Relaxed surfaces of Rh3Pt4As8P6 (P21/c)

Miller indices refer to the conventional cell with roughly a = 20.3 Å, b = 5.9 Å, c = 5.9 Å, beta = 93.7°. A slab's termination, or an adsorbate's site, needn't be the most stable one. Unless it was free, the lattice is the bulk crystal's, which may come from another functional.

A (100) slab (16 As, 12 P, 8 Pt and 6 Rh atoms), relaxed in r2SCAN with the first 20 atoms held:
42
Lattice="5.8921 0 0 0 5.8994 0 0 0 32.9306" pbc="T T F"
As 5.378 3.663 5.962
As 2.432 5.186 5.962
Pt 4.64 0.016 6.779
Pt 1.694 2.933 6.779
P 1.009 0.662 7.174
P 3.955 2.287 7.174
P 0.915 3.622 8.848
P 3.861 5.228 8.848
Pt 4.566 2.982 9.417
Pt 1.62 5.867 9.417
As 5.202 0.65 10.186
As 2.256 2.299 10.186
As 5.239 3.65 11.772
As 2.293 5.199 11.772
Rh 4.551 0 12.469
Rh 1.605 2.95 12.469
As 0.917 0.7 13.165
As 3.863 2.249 13.165
As 0.954 3.6 14.752
As 3.9 5.249 14.752
Pt 1.591 0.042 15.509
Pt 4.538 2.907 15.509
P 5.223 0.666 16.111
P 2.277 2.283 16.111
P 5.237 3.626 17.682
P 2.291 5.223 17.682
Pt 1.594 2.998 18.299
Pt 4.54 5.851 18.299
As 0.962 0.656 19.013
As 3.908 2.294 19.013
As 0.949 3.653 20.651
As 3.895 5.196 20.651
Rh 1.606 0.043 21.375
Rh 4.552 2.907 21.375
P 5.322 0.763 21.754
P 2.375 2.187 21.754
P 5.247 3.699 23.485
P 2.301 5.15 23.485
Rh 3.03 2.96 23.73
Rh 0.084 5.89 23.73
As 3.794 0.672 24.491
As 0.848 2.277 24.491

A (100) slab (16 As, 12 P, 8 Pt and 6 Rh atoms), relaxed in r2SCAN with the first 22 atoms held:
42
Lattice="5.8921 0 0 0 5.8994 0 0 0 32.9306" pbc="T T F"
As 3.825 0.671 5.932
As 0.879 2.278 5.932
Rh 3.061 2.959 6.695
Rh 0.115 5.89 6.695
P 5.278 3.7 6.938
P 2.332 5.149 6.938
P 5.356 0.768 8.67
P 2.41 2.182 8.67
Rh 1.637 0.041 9.047
Rh 4.583 2.909 9.047
As 0.986 3.651 9.764
As 3.932 5.198 9.764
As 0.963 0.658 11.413
As 3.909 2.292 11.413
Pt 1.597 2.997 12.132
Pt 4.543 5.852 12.132
P 5.241 3.626 12.743
P 2.295 5.223 12.743
P 5.222 0.663 14.316
P 2.276 2.287 14.316
Pt 1.589 0.045 14.914
Pt 4.535 2.905 14.914
As 0.954 3.604 15.677
As 3.9 5.245 15.677
As 0.896 0.702 17.253
As 3.842 2.247 17.253
Rh 4.532 0.001 17.968
Rh 1.586 2.948 17.968
As 5.235 3.657 18.603
As 2.289 5.192 18.603
As 5.208 0.673 20.233
As 2.262 2.277 20.233
Pt 4.569 2.989 20.988
Pt 1.623 5.86 20.988
P 0.919 3.617 21.552
P 3.865 5.232 21.552
P 1.01 0.661 23.235
P 3.956 2.289 23.235
Pt 4.642 0.017 23.627
Pt 1.695 2.932 23.627
As 5.379 3.664 24.441
As 2.433 5.186 24.441

A (100) slab with H added as an adsorbate (32 As, 1 H, 24 P, 16 Pt and 12 Rh atoms), relaxed in r2SCAN with the first 44 atoms held:
85
Lattice="5.8921 5.8994 0 -5.8921 5.8994 0 0 0 32.9306" pbc="T T F"
As 0.879 2.278 5.932
As -2.067 6.571 5.932
As 3.825 6.571 5.932
As 0.879 8.178 5.932
Rh -2.831 2.959 6.695
Rh -5.777 5.89 6.695
Rh 0.115 5.89 6.695
Rh -2.831 8.859 6.695
P -0.614 3.7 6.938
P -3.56 5.149 6.938
P 2.332 5.149 6.938
P -0.614 9.599 6.938
P -0.536 0.768 8.67
P -0.536 6.667 8.67
P -3.482 8.082 8.67
P 2.41 8.082 8.67
Rh -1.309 2.909 9.047
Rh -4.255 5.94 9.047
Rh 1.637 5.94 9.047
Rh -1.309 8.808 9.047
As 0.986 3.651 9.764
As -1.96 5.198 9.764
As 3.932 5.198 9.764
As 0.986 9.55 9.764
As -1.983 2.292 11.413
As -4.929 6.557 11.413
As 0.963 6.557 11.413
As -1.983 8.191 11.413
Pt 1.597 2.997 12.132
Pt -1.349 5.852 12.132
Pt 4.543 5.852 12.132
Pt 1.597 8.897 12.132
P -0.651 3.626 12.743
P -3.597 5.223 12.743
P 2.295 5.223 12.743
P -0.651 9.525 12.743
P 2.276 2.287 14.316
P -0.67 6.562 14.316
P 5.222 6.562 14.316
P 2.276 8.186 14.316
Pt -1.357 2.905 14.914
Pt -4.303 5.945 14.914
Pt 1.589 5.945 14.914
Pt -1.357 8.804 14.914
As 0.953 3.604 15.676
As -1.993 5.246 15.677
As 3.898 5.244 15.673
As 0.954 9.503 15.678
As -2.055 2.247 17.249
As -5.003 6.605 17.25
As 0.894 6.6 17.262
As -2.052 8.148 17.253
Rh 1.586 2.949 17.964
Rh -1.362 5.902 17.967
Rh 4.528 5.899 17.954
Rh 1.585 8.847 17.969
As -0.659 3.654 18.598
As -3.61 5.199 18.603
As 2.282 5.196 18.632
As -0.657 9.553 18.603
As -0.681 0.688 20.202
As 2.262 2.285 20.223
As -0.688 6.569 20.232
As 2.258 8.182 20.231
Pt -1.334 2.993 20.981
Pt -4.276 5.869 20.972
Pt 1.622 5.863 21.015
Pt -1.327 8.892 20.989
P 0.901 3.618 21.541
P 3.877 5.245 21.511
P 0.913 9.527 21.546
P -2.038 5.234 21.552
P -1.952 2.305 23.233
P -4.892 6.56 23.196
P 0.958 6.615 23.216
P -1.95 8.18 23.235
Pt 1.665 2.898 23.636
Pt -1.276 5.918 23.636
Pt 4.645 5.928 23.63
Pt 1.675 8.859 23.636
As 2.401 5.185 24.309
As -0.534 3.66 24.456
As -3.481 5.197 24.461
As -0.534 9.576 24.461
H 2.229 5.417 25.799

A (100) slab with H added as an adsorbate (32 As, 1 H, 24 P, 16 Pt and 12 Rh atoms), relaxed in r2SCAN with the first 40 atoms held:
85
Lattice="5.8921 5.8994 0 -5.8921 5.8994 0 0 0 32.9306" pbc="T T F"
As -0.514 3.663 5.962
As -3.46 5.186 5.962
As 2.432 5.186 5.962
As -0.514 9.563 5.962
Pt 1.694 2.933 6.779
Pt -1.252 5.916 6.779
Pt 4.64 5.916 6.779
Pt 1.694 8.833 6.779
P -1.937 2.287 7.174
P -4.883 6.562 7.174
P 1.009 6.562 7.174
P -1.937 8.187 7.174
P 0.915 3.622 8.848
P -2.032 5.228 8.848
P 3.861 5.228 8.848
P 0.915 9.521 8.848
Pt -1.326 2.982 9.417
Pt -4.272 5.867 9.417
Pt 1.62 5.867 9.417
Pt -1.326 8.882 9.417
As 2.256 2.299 10.186
As -0.69 6.55 10.186
As 5.202 6.55 10.186
As 2.256 8.199 10.186
As -0.653 3.65 11.772
As -3.599 5.199 11.772
As 2.293 5.199 11.772
As -0.653 9.549 11.772
Rh 1.605 2.95 12.469
Rh -1.341 5.899 12.469
Rh 4.551 5.899 12.469
Rh 1.605 8.849 12.469
As -2.029 2.249 13.165
As -4.975 6.6 13.165
As 0.917 6.6 13.165
As -2.029 8.149 13.165
As 0.954 3.6 14.752
As -1.992 5.249 14.752
As 3.9 5.249 14.752
As 0.954 9.5 14.752
Pt -1.352 2.909 15.509
Pt -4.298 5.94 15.51
Pt 1.594 5.942 15.511
Pt -1.352 8.807 15.51
P -0.666 0.665 16.108
P 2.281 2.283 16.108
P -0.666 6.567 16.108
P 2.28 8.182 16.108
P -0.647 3.63 17.674
P -3.596 5.222 17.679
P 2.297 5.224 17.681
P -0.651 9.525 17.683
Pt 1.601 3 18.296
Pt 4.545 5.85 18.299
Pt -1.348 5.852 18.297
Pt 1.598 8.897 18.299
As -1.976 2.293 18.994
As -4.924 6.555 19.009
As 0.966 6.555 19.013
As -1.978 8.193 19.016
As 0.971 3.663 20.643
As -1.993 5.199 20.642
As 3.904 5.201 20.657
As 0.962 9.556 20.661
Rh -1.323 2.911 21.352
Rh -4.276 5.945 21.378
Rh 1.615 5.948 21.393
Rh -1.328 8.811 21.395
P -0.552 0.771 21.744
P 2.422 8.088 21.725
P -0.571 6.66 21.75
P -3.507 8.085 21.751
P -0.627 3.704 23.444
P -3.606 5.149 23.504
P 2.294 5.158 23.52
P -0.705 9.649 23.488
Rh -2.845 2.969 23.727
Rh -5.82 5.904 23.735
Rh 0.069 5.872 23.739
Rh -2.875 8.859 23.734
As 0.813 8.147 24.413
As 0.83 2.273 24.485
As -2.111 6.579 24.489
As 3.786 6.609 24.502
H 0.683 8.505 25.884

A (100) slab with S added as an adsorbate (32 As, 24 P, 16 Pt, 12 Rh and 1 S atoms), relaxed in r2SCAN with the first 40 atoms held:
85
Lattice="5.8921 5.8994 0 -5.8921 5.8994 0 0 0 32.9306" pbc="T T F"
As -0.514 3.663 5.962
As -3.46 5.186 5.962
As 2.432 5.186 5.962
As -0.514 9.563 5.962
Pt 1.694 2.933 6.779
Pt -1.252 5.916 6.779
Pt 4.64 5.916 6.779
Pt 1.694 8.833 6.779
P -1.937 2.287 7.174
P -4.883 6.562 7.174
P 1.009 6.562 7.174
P -1.937 8.187 7.174
P 0.915 3.622 8.848
P -2.032 5.228 8.848
P 3.861 5.228 8.848
P 0.915 9.521 8.848
Pt -1.326 2.982 9.417
Pt -4.272 5.867 9.417
Pt 1.62 5.867 9.417
Pt -1.326 8.882 9.417
As 2.256 2.299 10.186
As -0.69 6.55 10.186
As 5.202 6.55 10.186
As 2.256 8.199 10.186
As -0.653 3.65 11.772
As -3.599 5.199 11.772
As 2.293 5.199 11.772
As -0.653 9.549 11.772
Rh 1.605 2.95 12.469
Rh -1.341 5.899 12.469
Rh 4.551 5.899 12.469
Rh 1.605 8.849 12.469
As -2.029 2.249 13.165
As -4.975 6.6 13.165
As 0.917 6.6 13.165
As -2.029 8.149 13.165
As 0.954 3.6 14.752
As -1.992 5.249 14.752
As 3.9 5.249 14.752
As 0.954 9.5 14.752
Pt -1.353 2.907 15.511
Pt -4.299 5.942 15.509
Pt 1.594 5.942 15.509
Pt -1.353 8.807 15.509
P 2.279 2.284 16.11
P -0.667 6.566 16.11
P 5.225 6.565 16.111
P 2.279 8.183 16.108
P -0.653 3.626 17.684
P -3.6 5.224 17.68
P 2.293 5.223 17.681
P -0.655 9.525 17.681
Pt 1.597 2.998 18.298
Pt -1.35 5.852 18.298
Pt 4.542 5.852 18.301
Pt 1.593 8.899 18.292
As -1.985 2.295 19.015
As -4.926 6.559 19.01
As 0.964 6.557 19.009
As -1.979 8.194 19.018
As 0.949 3.656 20.65
As 0.961 9.558 20.645
As -1.995 5.198 20.653
As 3.903 5.2 20.654
Rh -1.337 2.913 21.386
Rh 1.605 5.943 21.369
Rh -4.276 5.952 21.372
Rh -1.321 8.813 21.386
P -3.513 8.093 21.744
P 2.388 8.085 21.736
P -0.561 0.776 21.755
P -0.567 6.658 21.755
P -0.654 3.713 23.524
P -3.556 5.182 23.473
P 2.322 5.152 23.471
P -0.672 9.675 23.458
Rh -2.826 2.989 23.744
Rh -5.777 5.919 23.731
Rh 0.091 5.876 23.748
Rh -2.842 8.866 23.715
As 0.796 8.16 24.389
As 0.881 2.289 24.484
As -2.085 6.594 24.511
As 3.818 6.573 24.498
S 2 9.109 25.928

A (100) slab with S added as an adsorbate (32 As, 24 P, 16 Pt, 12 Rh and 1 S atoms), relaxed in r2SCAN with the first 44 atoms held:
85
Lattice="5.8921 5.8994 0 -5.8921 5.8994 0 0 0 32.9306" pbc="T T F"
As 0.879 2.278 5.932
As -2.067 6.571 5.932
As 3.825 6.571 5.932
As 0.879 8.178 5.932
Rh -2.831 2.959 6.695
Rh -5.777 5.89 6.695
Rh 0.115 5.89 6.695
Rh -2.831 8.859 6.695
P -0.614 3.7 6.938
P -3.56 5.149 6.938
P 2.332 5.149 6.938
P -0.614 9.599 6.938
P -0.536 0.768 8.67
P -0.536 6.667 8.67
P -3.482 8.082 8.67
P 2.41 8.082 8.67
Rh -1.309 2.909 9.047
Rh -4.255 5.94 9.047
Rh 1.637 5.94 9.047
Rh -1.309 8.808 9.047
As 0.986 3.651 9.764
As -1.96 5.198 9.764
As 3.932 5.198 9.764
As 0.986 9.55 9.764
As -1.983 2.292 11.413
As -4.929 6.557 11.413
As 0.963 6.557 11.413
As -1.983 8.191 11.413
Pt 1.597 2.997 12.132
Pt -1.349 5.852 12.132
Pt 4.543 5.852 12.132
Pt 1.597 8.897 12.132
P -0.651 3.626 12.743
P -3.597 5.223 12.743
P 2.295 5.223 12.743
P -0.651 9.525 12.743
P 2.276 2.287 14.316
P -0.67 6.562 14.316
P 5.222 6.562 14.316
P 2.276 8.186 14.316
Pt -1.357 2.905 14.914
Pt -4.303 5.945 14.914
Pt 1.589 5.945 14.914
Pt -1.357 8.804 14.914
As 0.952 3.605 15.673
As -1.993 5.245 15.676
As 3.899 5.246 15.678
As 0.952 9.501 15.679
As -2.048 2.251 17.264
As -4.999 6.596 17.251
As 0.896 6.596 17.254
As -2.053 8.142 17.25
Rh 1.59 2.942 17.951
Rh -1.358 5.897 17.966
Rh 4.532 5.899 17.971
Rh 1.584 8.843 17.97
As -0.655 3.646 18.635
As -3.603 5.189 18.6
As 2.291 5.184 18.598
As -0.663 9.549 18.609
As 2.251 2.263 20.206
As -0.691 6.558 20.236
As 5.203 6.568 20.241
As 2.258 8.17 20.238
Pt -1.324 2.991 21.011
Pt -4.282 5.849 20.988
Pt 1.611 5.847 20.976
Pt -1.345 8.87 20.986
P 3.849 5.207 21.542
P 0.899 9.51 21.542
P 0.952 3.601 21.553
P -2.042 5.222 21.555
P -2.002 2.211 23.2
P -4.916 6.538 23.228
P 0.972 6.569 23.21
P -2 8.178 23.226
Pt 4.597 5.881 23.631
Pt 1.656 8.82 23.626
Pt 1.629 2.906 23.678
Pt -1.304 5.955 23.668
As -0.592 3.627 24.368
As 2.376 5.198 24.44
As -0.56 9.535 24.441
As -3.51 5.182 24.457
S 0.465 2.689 26.002
